Relaxed surfaces of Sr2ScCrAsO3 (P4/nmm)

Miller indices refer to the conventional cell with roughly a = 4.1 Å, c = 16.0 Å. A slab's termination, or an adsorbate's site, needn't be the most stable one. Unless it was free, the lattice is the bulk crystal's, which may come from another functional.

A (001) slab (2 As, 2 Cr, 6 O, 2 Sc and 4 Sr atoms), relaxed in r2SCAN with the first 4 atoms held:
16
Lattice="4.0635 0 0 0 4.0635 0 0 0 29.4532" pbc="T T F"
As 3.048 3.048 13.19
Cr 3.048 1.016 14.727
Cr 1.016 3.048 14.727
As 1.016 1.016 16.263
O 3.048 3.048 7.709
Sr 1.016 1.016 8.025
Sc 3.048 3.048 9.65
O 3.048 1.016 9.979
O 1.016 3.048 9.979
Sr 1.016 1.016 11.549
Sr 3.048 3.048 17.904
O 3.048 1.016 19.475
O 1.016 3.048 19.475
Sc 1.016 1.016 19.803
Sr 3.048 3.048 21.428
O 1.016 1.016 21.744

A (201) slab (12 As, 12 Cr, 36 O, 12 Sc and 24 Sr atoms), relaxed in r2SCAN with the first 36 atoms held:
96
Lattice="4.0635 0 0 0 32.5579 0 0 0 27.4952" pbc="T T F"
As 1.016 13.867 11.54
Cr 3.048 15.391 11.732
Cr 1.016 31.67 11.732
As 3.048 0.637 11.923
Sr 1.016 18.544 12.128
O 1.016 3.803 12.322
O 3.048 20.082 12.322
Sc 3.048 4.123 12.362
O 3.048 6.084 12.609
Sr 1.016 22.061 12.571
Sr 3.048 8.468 12.909
O 1.016 24.445 12.871
Sc 1.016 26.406 13.117
O 1.016 10.448 13.158
O 3.048 26.726 13.158
Sr 3.048 11.986 13.351
As 1.016 29.893 13.556
Cr 1.016 15.138 13.748
Cr 3.048 31.417 13.748
As 3.048 16.662 13.939
Sr 1.016 2.011 14.144
O 3.048 3.549 14.338
O 1.016 19.828 14.338
Sc 3.048 20.148 14.378
Sr 1.016 5.529 14.587
O 3.048 22.11 14.625
O 1.016 7.913 14.886
Sr 3.048 24.493 14.924
Sc 1.016 9.874 15.133
O 3.048 10.194 15.173
O 1.016 26.473 15.173
Sr 3.048 28.011 15.367
As 1.016 13.36 15.572
Cr 3.048 14.884 15.763
Cr 1.016 31.163 15.763
As 3.048 0.13 15.955
As 3.048 1.05 7.818
Cr 1.016 32.31 7.836
Sr 1.016 19.14 8.163
O 3.048 20.639 8.217
O 1.016 4.486 8.314
Sc 3.048 4.804 8.437
Sr 1.016 22.552 8.873
O 3.048 6.643 9.086
O 1.016 10.996 9.064
O 3.048 27.099 9.114
Sr 3.048 8.948 9.202
Sc 1.016 26.754 9.156
O 1.016 24.811 9.324
Sr 3.048 12.471 9.369
As 1.016 30.474 9.507
As 3.048 17.23 9.743
Cr 3.048 31.925 9.765
Cr 1.016 15.772 9.855
Sr 1.016 2.553 9.988
O 3.048 4.032 10.279
O 1.016 20.325 10.272
Sc 3.048 20.567 10.33
Sr 1.016 6.071 10.576
O 3.048 22.535 10.581
O 1.016 8.529 10.848
Sr 3.048 24.983 10.913
Sc 1.016 10.498 11.103
O 3.048 10.757 11.116
O 1.016 27.037 11.13
Sr 3.048 28.541 11.239
Sr 1.016 18.014 16.256
O 1.016 3.24 16.379
Sc 3.048 3.499 16.392
O 3.048 19.518 16.365
O 3.048 5.467 16.647
Sr 1.016 21.572 16.582
Sr 3.048 7.926 16.92
O 1.016 24.02 16.914
O 1.016 9.965 17.216
Sc 1.016 25.988 17.165
O 3.048 26.23 17.223
Sr 3.048 11.443 17.507
Cr 3.048 30.783 17.64
Cr 1.016 14.63 17.731
As 1.016 29.325 17.753
As 3.048 16.081 17.988
Sr 1.016 1.525 18.126
O 3.048 21.744 18.171
Sr 1.016 5.049 18.293
Sc 3.048 19.801 18.339
O 3.048 3 18.431
O 1.016 7.354 18.409
O 1.016 19.456 18.381
Sr 3.048 24.003 18.622
Sc 1.016 9.193 19.058
O 3.048 9.511 19.181
O 1.016 25.915 19.278
Sr 3.048 27.415 19.332
As 1.016 12.947 19.678
Cr 3.048 14.245 19.659

A (101) slab (6 As, 6 Cr, 18 O, 6 Sc and 12 Sr atoms), relaxed in r2SCAN:
48
Lattice="4.0635 0 0 0 16.655 0 0 0 26.8857" pbc="T T F"
O 1.016 3.858 7.669
Sc 3.048 4.287 7.926
As 1.016 14.049 8.223
O 3.048 5.982 8.843
Cr 3.048 15.182 8.756
Sr 1.016 1.821 9.249
Sr 3.048 8.333 9.212
O 1.016 10.091 9.257
O 3.048 3.152 9.553
Sr 3.048 11.763 9.561
Sr 1.016 5.331 10.285
Cr 1.016 14.881 10.7
O 1.016 7.641 10.937
As 3.048 16.419 10.905
Sc 1.016 9.62 11.276
O 3.048 9.857 11.32
O 1.016 2.85 11.551
Sc 3.048 3.108 11.682
As 1.016 12.812 12.052
O 3.048 5.03 12.208
Cr 3.048 14.373 12.556
Sr 3.048 7.412 12.841
Sr 1.016 0.813 13.197
O 1.016 9.388 13.345
O 3.048 2.31 13.541
Sr 3.048 10.885 13.688
Sr 1.016 4.286 14.045
Cr 1.016 13.98 14.329
O 1.016 6.668 14.677
As 3.048 15.541 14.833
Sc 1.016 8.59 15.204
O 3.048 8.847 15.334
O 1.016 1.841 15.566
Sc 3.048 2.078 15.609
O 3.048 4.057 15.949
As 1.016 11.934 15.98
Cr 3.048 13.472 16.185
Sr 3.048 6.367 16.601
O 1.016 8.546 17.332
Sr 1.016 16.59 17.324
O 3.048 1.607 17.628
Sr 3.048 9.877 17.637
Sr 1.016 3.365 17.673
O 1.016 5.716 18.043
Cr 1.016 13.171 18.129
As 3.048 14.304 18.663
Sc 1.016 7.411 18.959
O 3.048 7.841 19.216

A (102) slab (6 As, 6 Cr, 18 O, 6 Sc and 12 Sr atoms), relaxed in r2SCAN:
48
Lattice="4.0635 0 0 0 18.0811 0 0 0 27.4849" pbc="T T F"
O 1.016 2.917 7.67
Sc 3.048 3.285 8.036
Sr 1.016 0.591 8.795
O 3.048 4.731 9.307
O 3.048 1.815 9.365
Cr 1.016 14.903 9.384
As 3.048 16.252 9.722
Sr 3.048 6.956 10.184
As 1.016 12.638 10.411
Sr 1.016 3.777 10.579
O 1.016 8.618 10.599
Cr 3.048 13.979 11.113
O 1.016 1.054 11.238
Sr 3.048 10.239 11.256
Sc 3.048 1.274 11.429
O 1.016 5.876 11.736
O 3.048 3.029 12.37
Sr 1.016 16.75 12.358
Sc 1.016 7.751 12.481
O 3.048 7.969 12.576
Cr 1.016 13.076 12.915
O 3.048 0.048 13.031
Sr 3.048 5.233 13.499
As 3.048 14.48 13.62
As 1.016 10.724 13.865
Sr 1.016 1.888 13.986
O 1.016 7.075 14.455
Cr 3.048 12.128 14.569
O 1.016 17.234 14.909
Sc 3.048 17.453 15.004
O 1.016 4.092 15.113
Sr 3.048 8.454 15.127
O 3.048 1.246 15.75
Sc 1.016 5.848 16.055
O 3.048 6.067 16.247
Sr 1.016 14.964 16.229
Cr 1.016 11.226 16.371
Sr 3.048 3.345 16.907
O 3.048 16.584 16.886
As 3.048 12.566 17.073
Sr 1.016 0.166 17.301
As 1.016 8.953 17.765
O 1.016 5.307 18.119
Cr 3.048 10.303 18.1
O 1.016 2.392 18.179
Sr 3.048 6.532 18.689
Sc 1.016 3.838 19.449
O 3.048 4.206 19.816
